Relaxed surfaces of Sr3P4 (Fdd2)

Miller indices refer to the conventional cell with roughly a = 14.3 Å, b = 17.4 Å, c = 5.8 Å. A slab's termination, or an adsorbate's site, needn't be the most stable one. Unless it was free, the lattice is the bulk crystal's, which may come from another functional.

A (100) slab (16 P and 12 Sr atoms), relaxed in r2SCAN+rVV10:
28
Lattice="5.8324 0 0 -2.9162 8.6671 0 0 0 28.6978" pbc="T T F"
P 2.976 0.205 8.03
Sr 0.077 0.206 8.834
Sr 0.331 5.922 8.983
Sr 3.008 2.935 9.284
P 3.301 6.015 9.305
P 0.075 2.967 10.25
P 0.051 8.663 10.22
P -1.668 7.134 11.01
P 1.389 4.213 11.56
Sr 4.295 4.308 12.521
Sr 1.335 7.129 12.5
Sr 1.293 1.279 12.558
P 1.321 4.185 13.823
P 4.257 1.232 13.858
P -0.117 5.565 14.839
P 2.779 8.519 14.875
Sr 2.751 5.613 16.14
Sr -0.123 2.796 16.197
Sr -0.079 8.642 16.177
P 2.847 8.547 17.138
P 2.707 2.801 17.687
P 1.533 7.3 18.448
P -1.407 4.329 18.478
P 1.843 1.681 19.393
Sr -1.366 7.269 19.414
Sr 4.705 1.589 19.715
Sr 1.535 4.54 19.864
P -1.398 4.538 20.667

A (010) slab (16 P and 12 Sr atoms), relaxed in r2SCAN+rVV10:
28
Lattice="5.8324 0 0 -2.9162 7.1279 0 0 0 31.2322" pbc="T T F"
P 3.01 5.85 7.777
Sr 0.109 6.938 7.758
P 4.382 2.413 8.993
P -1.472 4.676 9.099
Sr 1.49 3.662 9.256
P 2.977 1.29 10.385
Sr 0.015 0.06 10.525
Sr 4.334 3.581 12.01
P 1.485 4.885 12.125
Sr 2.917 0.012 13.44
P 2.912 5.987 13.432
P -0.012 1.163 13.465
P 4.402 2.272 14.784
Sr 1.425 3.544 14.867
P 0.027 5.836 16.448
Sr 2.883 7.108 16.365
P 1.454 2.423 17.8
Sr -1.457 3.576 17.792
P 1.446 4.727 17.767
P 0.027 1.321 19.107
Sr 2.876 0.017 19.222
Sr 1.473 3.624 20.707
P -1.397 4.854 20.847
Sr 0.032 0.098 21.976
P 2.903 1.112 22.133
P 0.008 5.977 22.239
P 1.552 2.286 23.456
Sr -1.349 3.374 23.475

A (101) slab (32 P and 24 Sr atoms), relaxed in r2SCAN+rVV10 with the first 18 atoms held:
56
Lattice="7.7014 0 0 0 17.3342 0 0 0 26.6224" pbc="T T F"
P 1.521 1.343 12.634
P 5.371 11.658 12.634
P 1.676 13.022 12.651
P 5.526 17.313 12.651
Sr 6.572 2.918 13.062
Sr 2.738 4.334 13.098
Sr 6.589 8.667 13.098
Sr 2.721 10.083 13.062
Sr 6.627 14.416 13.084
Sr 2.776 15.918 13.084
P 7.66 0.021 13.524
P 3.809 12.979 13.524
P 0.082 5.676 13.621
P 3.932 7.324 13.621
P 4.267 2.991 15.333
P 0.416 10.01 15.333
P 0.572 4.355 15.35
P 4.422 8.646 15.35
Sr 5.16 4.711 7.812
Sr 1.31 8.29 7.812
P 2.451 5.631 8.251
P 6.301 7.37 8.251
P 6.422 2.921 9.817
P 2.572 10.08 9.817
P 2.888 4.264 9.925
P 6.738 8.737 9.925
Sr 0.161 5.651 10.362
Sr 4.012 7.35 10.362
Sr 3.769 13.007 10.449
Sr 7.62 17.328 10.449
Sr 3.884 1.449 10.548
Sr 0.033 11.552 10.548
P 4.96 4.313 10.835
P 1.109 8.688 10.835
P 1.163 14.329 10.884
P 5.014 16.006 10.884
Sr 5.522 5.771 15.67
Sr 1.672 7.23 15.67
Sr 1.568 13.097 15.816
Sr 5.419 17.238 15.816
Sr 1.513 1.453 15.886
Sr 5.364 11.548 15.886
P 6.556 14.327 16.221
P 2.705 16.008 16.221
P 2.708 4.336 16.258
P 6.559 8.665 16.258
P 6.878 1.277 18.021
P 3.028 11.723 18.021
P 7.121 13.113 18.056
P 3.271 17.221 18.056
Sr 4.341 2.643 18.316
Sr 0.49 10.358 18.316
Sr 4.329 14.407 18.423
Sr 0.479 15.928 18.423
P 1.515 13.042 18.991
P 5.366 17.293 18.991

A (111) slab (16 P and 12 Sr atoms), relaxed in r2SCAN+rVV10 with the first 13 atoms held:
28
Lattice="7.7014 0 0 1.1042 9.0776 0 0 0 25.2521" pbc="T T F"
P 7.122 5.59 10.678
Sr 2.238 7.093 10.685
P 7.735 0.909 11.133
Sr 6.089 8.527 11.131
P 3.729 2.217 11.521
P 2.167 0.69 11.979
Sr 1.079 3.593 12.398
Sr 4.947 4.934 12.854
P 2.29 6.061 13.752
Sr 8.798 9.072 14.142
P 6.141 7.634 14.242
Sr 3.825 1.357 14.529
P 6.475 2.988 14.588
Sr 7.206 6.823 7.89
P 4.527 7.719 8.616
Sr 2.166 1.55 9.023
P 7.248 0.24 9.071
P 0.888 4.598 9.29
Sr 6.069 2.965 9.573
P 4.997 5.863 9.754
P 2.8 4.28 15.057
Sr 7.745 5.551 15.74
P 4.922 3.988 15.891
Sr 3.88 6.959 16.25
P 6.678 8.301 16.332
P 1.484 0.567 16.64
P 1.081 8.099 17.208
Sr 6.63 1.799 17.341
